Relaxed surfaces of ThNiAs2 (P4/nmm)

Miller indices refer to the conventional cell with roughly a = 4.1 Å, c = 9.4 Å. A slab's termination, or an adsorbate's site, needn't be the most stable one. Unless it was free, the lattice is the bulk crystal's, which may come from another functional.

A (101) slab (12 As, 6 Ni and 6 Th atoms, net moment 3 μB), relaxed in r2SCAN:
24
Lattice="4.0228 0 0 0 10.4556 0 0 0 25.9327" pbc="T T F"
As 1.006 7.691 7.967
As 1.006 3.272 8.166
Ni 3.017 8.506 8.787
Th 3.017 5.617 9.15
Th 1.006 0.266 9.254
As 3.017 2.617 9.776
Ni 1.006 7.84 10.413
As 3.017 9.138 10.976
As 1.006 5.685 11.469
As 1.006 1.735 11.752
Ni 3.017 6.956 12.08
Th 3.017 3.734 12.738
Th 1.006 9.438 13.195
Ni 1.006 6.216 13.852
As 3.017 0.981 14.181
As 3.017 7.487 14.463
As 1.006 4.034 14.957
Ni 3.017 5.332 15.519
As 1.006 0.099 16.157
Th 3.017 2.451 16.679
Th 1.006 7.556 16.783
Ni 1.006 4.666 17.146
As 3.017 9.901 17.767
As 3.017 5.481 17.966

A (102) slab (16 As, 8 Ni and 8 Th atoms, net moment 3.7 μB), relaxed in r2SCAN:
32
Lattice="4.0228 0 0 0 12.5646 0 0 0 26.4346" pbc="T T F"
As 1.006 4.295 7.805
Th 1.006 1.324 8.081
As 1.006 8.34 8.446
Ni 1.006 10.655 8.357
As 3.017 11.774 8.352
As 3.017 3.285 9.237
Th 3.017 6.292 9.368
Ni 3.017 9.327 9.361
As 1.006 1.819 10.896
Ni 1.006 8.131 10.866
Th 1.006 11.23 10.923
As 1.006 5.742 11.607
As 3.017 9.128 11.798
Th 3.017 3.597 12.396
Ni 3.017 6.807 12.36
As 3.017 0.436 12.514
As 1.006 11.813 13.921
Th 1.006 8.653 14.039
Ni 1.006 5.442 14.075
As 1.006 3.122 14.637
As 3.017 6.507 14.828
Th 3.017 1.02 15.512
As 3.017 10.43 15.539
Ni 3.017 4.119 15.569
Ni 1.006 2.923 17.074
Th 1.006 5.957 17.066
As 1.006 8.964 17.198
As 3.017 3.909 17.989
As 1.006 0.476 18.083
Ni 3.017 1.594 18.078
Th 3.017 10.925 18.354
As 3.017 7.954 18.629

A (112) slab (20 As, 10 Ni and 10 Th atoms, net moment 4.6 μB), relaxed in r2SCAN:
40
Lattice="5.6891 0 0 0 11.2028 0 0 0 26.5129" pbc="T T F"
As 0 10.207 7.772
As 1.637 2.803 8.251
As 4.053 2.803 8.251
Th 2.845 11.199 8.399
Th 2.845 5.581 8.507
Ni 1.233 8.365 8.621
Ni 4.456 8.365 8.621
As 0 6.362 8.764
As 2.845 8.737 10.241
Th 0 4.006 10.743
As 1.511 1.284 10.811
As 4.178 1.284 10.811
Ni 1.371 6.851 10.785
Ni 4.318 6.851 10.785
Th 0 9.755 10.876
As 2.845 5.01 11.376
As 0 7.34 12.743
Th 2.845 2.651 13.254
Ni 1.372 5.425 13.256
Ni 4.317 5.425 13.256
Th 2.845 8.198 13.258
As 1.515 11.026 13.256
As 4.174 11.026 13.256
As 0 3.509 13.769
As 2.845 5.839 15.137
Th 0 1.095 15.637
Ni 1.371 3.998 15.728
Ni 4.318 3.998 15.728
As 1.511 9.565 15.702
As 4.178 9.565 15.702
Th 0 6.844 15.77
As 2.845 2.112 16.272
As 0 4.487 17.749
Ni 1.233 2.484 17.892
Ni 4.456 2.484 17.892
Th 2.845 5.268 18.005
Th 2.845 10.854 18.113
As 1.637 8.047 18.262
As 4.053 8.047 18.262
As 0 0.643 18.741

A (111) slab (32 As, 16 Ni and 16 Th atoms, net moment 6.2 μB), relaxed in r2SCAN:
64
Lattice="5.6891 0 0 0 20.1225 0 0 0 26.534" pbc="T T F"
Ni 1.321 19.048 8.22
Ni 4.368 19.048 8.22
As 2.845 17.384 8.415
Th 0 16.519 8.551
Th 2.845 6.923 8.893
As 0 7.781 9.091
As 1.236 13.705 9.115
As 4.453 13.705 9.115
As 1.629 4.059 9.22
As 4.06 4.059 9.22
As 0 0.409 9.315
As 2.845 10.013 9.625
Th 2.845 1.289 9.752
Th 0 10.93 9.811
Ni 1.415 18.441 10.534
Ni 4.274 18.441 10.534
Ni 1.52 8.457 10.921
Ni 4.169 8.457 10.921
Th 2.845 15.666 11.056
Th 0 5.761 11.34
As 0 16.727 11.441
As 1.367 13.034 11.706
As 4.322 13.034 11.706
As 2.845 6.689 11.829
As 1.471 3.096 11.865
As 4.218 3.096 11.865
As 2.845 19.513 12.119
Th 0 0.41 12.429
As 0 9.445 12.5
Th 2.845 10.495 12.659
Ni 1.505 17.705 13.057
Ni 4.184 17.705 13.057
Ni 1.339 7.653 13.477
Ni 4.35 7.653 13.477
Th 0 14.863 13.875
As 2.845 15.914 14.034
Th 2.845 4.826 14.105
As 0 5.845 14.415
As 1.373 2.14 14.669
As 4.316 2.14 14.669
As 0 18.669 14.705
As 1.478 12.325 14.828
As 4.212 12.325 14.828
As 2.845 8.632 15.093
Th 2.845 19.597 15.194
Th 0 9.693 15.478
Ni 1.325 16.901 15.613
Ni 4.364 16.901 15.613
Ni 1.429 6.918 16
Ni 4.26 6.918 16
Th 2.845 14.428 16.723
Th 0 3.947 16.782
As 0 15.345 16.909
As 2.845 4.827 17.219
As 1.216 1.177 17.314
As 4.474 1.177 17.314
As 1.608 11.653 17.418
As 4.081 11.653 17.418
As 2.845 17.577 17.443
Th 0 18.435 17.641
Th 2.845 8.839 17.983
As 0 7.974 18.119
Ni 1.523 6.31 18.314
Ni 4.166 6.31 18.314
